Relaxed surfaces of VO2 (P21/c)

Miller indices refer to the conventional cell with roughly a = 4.5 Å, b = 4.9 Å, c = 6.9 Å, beta = 128.9°. A slab's termination, or an adsorbate's site, needn't be the most stable one. Unless it was free, the lattice is the bulk crystal's, which may come from another functional.

A (10-1) slab (32 O and 16 V atoms, net moment 16 μB), relaxed in r2SCAN+U with the first 16 atoms held:
48
Lattice="4.8961 5.3857 0 -4.8961 5.3857 0 0 0 23.7021" pbc="T T F"
V -1.311 1.821 9.412
V -1.311 7.206 9.412
V 1.311 3.679 9.548
V 1.311 9.065 9.548
O -0.428 3.46 10.511
O -2.868 7.48 10.474
O 2.028 7.48 10.474
O -0.428 8.846 10.511
O -0.42 0.769 10.726
O -2.876 4.789 10.69
O 2.02 4.789 10.69
O -0.42 6.155 10.726
V -1.137 4.571 11.652
V 3.759 4.571 11.652
V -3.759 6.429 11.788
V 1.137 6.429 11.788
O -0.946 4.214 5.942
O -0.959 9.603 5.94
O -3.588 6.616 6.061
O 1.312 6.619 6.063
V -0.943 4.199 7.499
V -0.948 9.585 7.497
V -3.478 6.63 7.611
V 1.417 6.633 7.613
O -1.865 5.881 8.121
O 3.028 5.881 8.123
O 0.1 2.522 8.243
O -2.39 3.013 8.181
O 2.505 3.013 8.181
O -4.291 5.111 8.224
O 0.607 5.109 8.228
O 0.099 7.91 8.241
O -1.843 3.14 12.977
O 0.058 5.235 13.018
O -2.348 5.727 12.959
O 2.548 5.727 12.957
O -1.842 8.525 12.976
O 0.058 10.622 13.018
O 0.581 2.368 13.079
O 0.58 7.753 13.079
V -1.03 1.619 13.589
V -1.031 7.003 13.588
V -3.395 4.051 13.705
V 1.503 4.05 13.702
O -1.137 1.635 15.139
O -1.137 7.018 15.139
O -3.406 4.036 15.262
O 1.496 4.034 15.259

A (10-1) slab (32 O and 16 V atoms, net moment 16 μB), relaxed in r2SCAN+U with the first 16 atoms held:
48
Lattice="4.8961 5.3857 0 -4.8961 5.3857 0 0 0 23.7021" pbc="T T F"
O -0.946 4.214 5.942
O -0.959 9.603 5.94
O -3.588 6.616 6.061
O 1.312 6.619 6.063
V -0.943 4.199 7.499
V -0.948 9.585 7.497
V -3.478 6.63 7.611
V 1.417 6.633 7.613
O -1.865 5.881 8.121
O 3.028 5.881 8.123
O 0.1 2.522 8.243
O -2.39 3.013 8.181
O 2.505 3.013 8.181
O -4.291 5.111 8.224
O 0.607 5.109 8.228
O 0.099 7.91 8.241
V -1.281 1.804 9.449
V -1.281 7.19 9.449
V 1.26 3.685 9.518
V 1.259 9.071 9.517
O -0.487 3.428 10.442
O -2.93 7.492 10.376
O 1.966 7.492 10.375
O -0.487 8.813 10.441
O -2.933 4.781 10.743
O 1.963 4.78 10.744
O -0.484 0.711 10.807
O -0.483 6.097 10.807
V -1.197 4.518 11.672
V 3.699 4.517 11.672
V -3.725 6.401 11.728
V 1.171 6.402 11.728
O 0.575 2.348 13.028
O -1.859 3.092 12.959
O 0.055 5.196 13.001
O -2.361 5.698 12.961
O 2.536 5.697 12.96
O 0.574 7.735 13.026
O -1.859 8.478 12.959
O 0.054 10.581 13
V -1.007 1.569 13.562
V -1.007 6.956 13.562
V -3.416 4.009 13.684
V 1.481 4.009 13.684
O -1.084 1.593 15.113
O -1.083 6.981 15.113
O -3.437 3.98 15.241
O 1.462 3.978 15.241
